Relaxed structures: Fm-3m ScS(100) on Cmc21 Y3GaO6(110)

6 cells of ScS(100) on 2 of Y3GaO6(110), with [011] along [1-10]; the film is strained by −2.3% and −3.9% in the plane and +0.9% along its normal. The learned potential PET-MAD placed the film on the substrate, for up to three pairs of terminations. DFT then relaxed up to 6 Å on each side of the interface, with the rest of the substrate held and the rest of the film rigid, and the same atoms of each slab alone.

The interface (12 Ga, 72 O, 30 S, 30 Sc and 36 Y atoms), relaxed in r2SCAN+rVV10:
180
Lattice="0 7.0733 0 -10.7917 0 0 0 0 46.08" pbc="T T F"
O -9.279 6.769 6.661
O -3.883 6.769 6.661
O -9.419 2.819 6.903
O -4.023 2.819 6.903
Y -8.536 4.748 6.941
Y -3.14 4.748 6.941
Ga -8.586 1.254 7.392
Ga -3.191 1.254 7.392
O -6.8 1.378 7.723
O -1.404 1.378 7.723
O -6.862 4.736 8.206
O -1.466 4.736 8.206
Y -5.616 6.663 8.317
Y -0.22 6.663 8.317
O -9.616 4.93 8.764
O -4.22 4.93 8.764
Y -5.439 3.001 8.85
Y -0.043 3.001 8.85
O -9.523 1.089 9.081
O -4.128 1.089 9.081
O -6.798 6.801 10.214
O -1.402 6.801 10.214
Y -8.102 4.803 10.378
Y -2.706 4.803 10.378
O -6.875 2.923 10.587
O -1.479 2.923 10.587
O -9.578 3.186 10.887
O -4.182 3.186 10.887
Y -8.356 1.34 10.988
Y -2.96 1.34 10.988
O -9.396 6.394 11.603
O -4 6.394 11.603
Ga -5.814 6.576 11.765
Ga -0.419 6.576 11.765
O -6.783 5.096 12.369
O -1.387 5.096 12.369
Y -5.646 3.146 12.492
Y -0.25 3.146 12.492
O -6.591 0.837 12.829
O -1.195 0.837 12.829
O -9.289 1.512 13.367
O -3.893 1.512 13.367
Y -8.344 6.276 13.703
Y -2.948 6.276 13.703
O -9.481 4.327 13.827
O -4.085 4.327 13.827
Ga -8.512 2.847 14.431
Ga -3.117 2.847 14.431
O -6.692 3.04 14.585
O -1.296 3.04 14.585
Y -5.646 1.023 15.155
Y -0.25 1.023 15.155
O -6.874 6.235 15.323
O -1.478 6.235 15.323
O -9.572 6.527 15.556
O -4.176 6.527 15.556
Y -5.396 4.613 15.839
Y 0 4.613 15.839
O -9.481 2.587 16.009
O -4.085 2.587 16.009
O -6.783 1.337 17.083
O -1.387 1.337 17.083
Y -8.094 6.385 17.252
Y -2.698 6.385 17.252
O -6.874 4.471 17.536
O -1.478 4.471 17.536
O -9.572 4.762 17.768
O -4.176 4.762 17.768
Y -8.344 2.901 17.937
Y -2.948 2.901 17.937
O -9.39 0.884 18.506
O -3.994 0.884 18.506
Ga -5.814 1.077 18.66
Ga -0.419 1.077 18.66
O -6.783 6.67 19.264
O -1.387 6.67 19.264
Y -5.646 4.721 19.388
Y -0.25 4.721 19.388
O -6.591 2.412 19.724
O -1.195 2.412 19.724
O -9.289 3.087 20.263
O -3.893 3.087 20.263
Y -8.344 0.778 20.599
Y -2.948 0.778 20.599
O -9.481 5.902 20.723
O -4.085 5.902 20.723
Ga -8.515 4.416 21.315
Ga -3.123 4.423 21.288
O -6.701 4.597 21.526
O -1.309 4.597 21.5
Y -0.256 2.606 22.125
O -1.48 0.768 22.209
Y -5.646 2.603 22.178
O -6.902 0.777 22.258
O -9.575 1.021 22.448
O -4.181 1.009 22.453
Y -5.412 6.208 22.726
Y -0.01 6.196 22.69
O -4.112 4.19 22.843
O -9.454 4.151 22.9
O -1.323 2.825 24.111
Y -8.217 0.923 24.167
Y -2.698 0.91 24.175
O -6.779 2.793 24.265
O -1.49 6.054 24.326
O -6.933 6.1 24.452
O -9.605 6.294 24.631
Y -2.9 4.369 24.712
O -4.143 6.285 24.667
Y -8.38 4.375 24.846
O -3.936 2.473 25.159
O -9.507 2.419 25.368
Ga -5.62 2.665 25.768
Ga -0.48 2.693 25.843
Y -0.319 6.2 26.145
Y -5.632 6.289 26.154
O -1.37 1.106 26.427
O -1.452 4.243 26.543
O -5.871 4.225 26.7
O -6.066 1.207 26.756
Sc -1.927 1.018 28.524
S -3.797 6.268 28.488
S -3.764 2.718 28.695
Sc -1.936 4.43 28.653
S -7.359 6.272 28.727
Sc -5.646 1.056 28.827
S -0.112 2.721 28.807
Sc -5.617 4.404 28.813
S -0.187 6.284 28.835
S -7.464 2.745 28.855
Sc -9.162 4.545 28.882
Sc -9.147 0.947 29.027
S -2.006 0.964 31.348
Sc -3.796 6.267 31.311
S -5.58 0.967 31.431
Sc -7.384 2.737 31.449
Sc -3.79 2.732 31.365
Sc -0.199 2.731 31.425
S -9.192 4.512 31.442
S -5.58 4.499 31.422
S -2.002 4.499 31.365
Sc -7.366 6.269 31.398
Sc -0.216 6.273 31.416
S -9.186 0.958 31.497
Sc -9.197 0.966 34.039
Sc -5.6 0.966 34.039
Sc -2.002 0.966 34.039
S -7.398 2.734 34.039
S -3.801 2.734 34.039
S -0.204 2.734 34.039
Sc -9.197 4.503 34.039
Sc -5.6 4.503 34.039
Sc -2.002 4.503 34.039
S -7.398 6.271 34.039
S -3.801 6.271 34.039
S -0.204 6.271 34.039
S -9.198 0.961 36.59
S -5.601 0.961 36.59
S -2.004 0.961 36.59
S -9.198 4.498 36.59
S -5.601 4.498 36.59
S -2.004 4.498 36.59
Sc -7.398 2.729 36.71
Sc -3.801 2.729 36.71
Sc -0.203 2.729 36.71
Sc -7.398 6.266 36.71
Sc -3.801 6.266 36.71
Sc -0.203 6.266 36.71
Sc -9.198 0.96 39.059
Sc -5.601 0.96 39.059
Sc -2.003 0.96 39.059
Sc -9.198 4.497 39.059
Sc -5.601 4.497 39.059
Sc -2.003 4.497 39.059
S -7.399 2.729 39.43
S -3.802 2.729 39.43
S -0.205 2.729 39.43
S -7.399 6.266 39.43
S -3.802 6.266 39.43
S -0.205 6.266 39.43

The strained slab of Fm-3m ScS(100) alone (30 S and 30 Sc atoms), relaxed in r2SCAN+rVV10:
60
Lattice="0 7.0733 0 -10.7917 0 0 0 0 24" pbc="T T F"
S -7.441 2.706 6.574
S -3.844 2.706 6.574
S -0.247 2.706 6.574
S -7.441 6.243 6.574
S -3.844 6.243 6.574
S -0.246 6.243 6.574
Sc -9.24 0.938 6.993
Sc -5.643 0.938 6.993
Sc -2.045 0.938 6.993
Sc -9.24 4.474 6.993
Sc -5.643 4.474 6.993
Sc -2.045 4.474 6.993
Sc -7.441 2.707 9.303
Sc -3.844 2.707 9.303
Sc -0.246 2.707 9.303
Sc -7.441 6.244 9.303
Sc -3.844 6.244 9.303
Sc -0.247 6.244 9.303
S -9.239 0.939 9.461
S -5.642 0.939 9.461
S -2.045 0.939 9.461
S -9.239 4.475 9.461
S -5.642 4.475 9.461
S -2.045 4.475 9.461
Sc -9.24 0.941 12.005
Sc -5.642 0.941 12.005
Sc -2.045 0.941 12.005
S -7.441 2.71 12.005
S -3.844 2.71 12.005
S -0.246 2.71 12.005
Sc -9.24 4.478 12.005
Sc -5.642 4.478 12.005
Sc -2.045 4.478 12.005
S -7.441 6.246 12.005
S -3.844 6.246 12.005
S -0.246 6.246 12.005
S -9.241 0.936 14.556
S -5.643 0.936 14.556
S -2.046 0.936 14.556
S -9.241 4.473 14.556
S -5.643 4.473 14.556
S -2.046 4.473 14.556
Sc -7.441 2.705 14.676
Sc -3.843 2.705 14.676
Sc -0.246 2.705 14.676
Sc -7.441 6.241 14.676
Sc -3.843 6.241 14.676
Sc -0.246 6.241 14.676
Sc -9.241 0.936 17.025
Sc -5.643 0.936 17.025
Sc -2.046 0.936 17.025
Sc -9.241 4.472 17.025
Sc -5.643 4.472 17.025
Sc -2.046 4.472 17.025
S -7.442 2.704 17.396
S -3.845 2.704 17.396
S -0.248 2.704 17.396
S -7.442 6.241 17.396
S -3.845 6.241 17.396
S -0.248 6.241 17.396
